Relaxed point defects in CuZn14Al6Ga3TaV7N32 (P1)

Each is one defect in a periodic cell, named by the atoms that it adds and removes. Nearby atoms may have rearranged, and its site needn't be the most stable one. Unless it was free, the lattice is the bulk crystal's, which may come from another functional.

Li in place of one Zn atom (Al12Cu2Ga6LiN64Ta2V14Zn27, atomic moments summing to 0.8 μB), loosely relaxed in r2SCAN:
128
Lattice="-8.4135 -0.0163 5.1658 8.4456 -0.0157 5.1622 -2.5612 16.6569 -0.0037" pbc="T T T"
N -1.77 3.934 1.789
N 1.719 8.015 1.804
N -3.118 12.141 1.812
N -1.401 7.124 1.854
N -2.551 15.412 1.929
N -2.49 0.907 2.025
N 0.615 2.007 1.962
N 1.36 4.962 1.998
N -0.686 10.36 2.029
N 0.006 13.271 2.017
Zn -3.655 4.363 2.063
N -3.562 9.122 2.059
Ga -1.214 2.25 2.515
Zn -0.575 5.392 2.514
Zn 1.263 0.182 2.567
Al -4.247 1.203 2.555
V 1.771 3.271 2.591
Al 2.361 6.44 2.587
V -3.033 7.455 2.577
Zn -0.076 8.508 2.581
Zn -5.505 9.482 2.582
Al -2.47 10.56 2.581
V 0.534 11.604 2.57
Zn -4.937 12.599 2.586
Zn -1.913 13.604 2.57
Al 1.071 14.696 2.561
Ta -4.346 15.795 2.574
N -1.186 2.25 4.429
N -6.412 3.335 4.401
N 1.844 3.288 4.398
N -2.911 7.434 4.385
N 5.533 7.511 4.409
N -7.764 11.597 4.382
N 0.666 11.604 4.377
N -7.397 14.868 4.445
N 4.07 1.095 4.467
N -4.363 1.167 4.452
N -0.629 5.449 4.512
N -6.005 6.517 4.496
N 2.331 6.561 4.468
N -2.51 10.666 4.466
N 1.035 14.847 4.451
N -4.23 15.694 4.487
N 4.202 15.745 4.495
N -7.087 0.094 4.612
N 1.343 0.058 4.616
N -8.389 8.36 4.606
N 0.026 8.409 4.618
N -5.613 9.468 4.623
N 2.817 9.481 4.624
N -4.85 12.484 4.62
N 3.584 12.494 4.618
N -2.019 13.562 4.598
N 4.849 4.266 4.705
V -1.538 3.929 4.943
Cu -2.445 0.801 5.138
Cu 6.059 0.913 5.138
Zn -7.822 1.934 5.093
Ga 3.592 2.869 5.08
V 6.598 3.982 5.108
Zn -7.257 5.037 5.14
Zn 4.203 6.153 5.077
Al -1.219 7.1 5.126
Al 7.194 7.089 5.132
V 0.497 16.42 5.148
V -7.923 16.451 5.133
Zn 0.615 1.857 5.169
Zn 1.208 5.039 5.177
V -6.669 8.089 5.165
V 1.74 8.118 5.176
Zn -3.679 9.153 5.173
Zn 4.75 9.194 5.178
Zn -9.064 10.213 5.153
Zn -0.647 10.243 5.161
Al -6.103 11.199 5.155
Al 2.327 11.211 5.152
V -3.118 12.227 5.162
V 5.315 12.238 5.164
Zn -8.527 13.301 5.152
Zn -0.1 13.295 5.159
Zn -5.54 14.328 5.166
Zn 2.905 14.344 5.153
Ga -2.48 15.352 5.165
Ga 5.957 15.38 5.166
Ga -4.735 2.867 5.339
Zn -4.145 6.103 5.321
N -3.262 4.183 5.652
N -2.188 3.981 6.736
N -1.394 7.144 6.995
N 1.764 7.978 6.988
N -6.256 11.215 7.034
N 2.179 11.215 7.034
N -3.091 12.15 6.973
N -7.853 16.362 6.997
N 0.577 16.418 7.017
N 3.482 2.826 7.081
N -2.527 15.422 7.092
N -2.506 0.87 7.193
N 0.553 2.099 7.211
N -5.019 2.714 7.235
N 1.29 4.964 7.226
N 4.176 6.198 7.189
N -3.556 9.168 7.208
N -0.66 10.356 7.203
N 0.026 13.272 7.189
N -5.581 14.399 7.201
N 2.839 14.407 7.186
N -4.265 6.339 7.305
Ga -1.377 2.333 7.626
Zn 1.26 0.212 7.741
Zn -0.73 5.4 7.672
Zn -0.053 8.485 7.73
Zn -5.488 9.466 7.743
Al -2.448 10.57 7.744
V 0.554 11.599 7.738
Zn -4.915 12.574 7.749
Zn -1.891 13.609 7.741
Al 1.084 14.711 7.722
Ta -4.329 15.78 7.742
Al -4.261 1.105 7.751
V 1.808 3.307 7.767
Li -3.8 4.41 7.825
Al 2.406 6.403 7.772
V -3.028 7.504 7.762
N -1.232 2.43 9.571
N -2.478 10.673 9.631
N -0.737 5.349 9.708
N -2.004 13.566 9.768
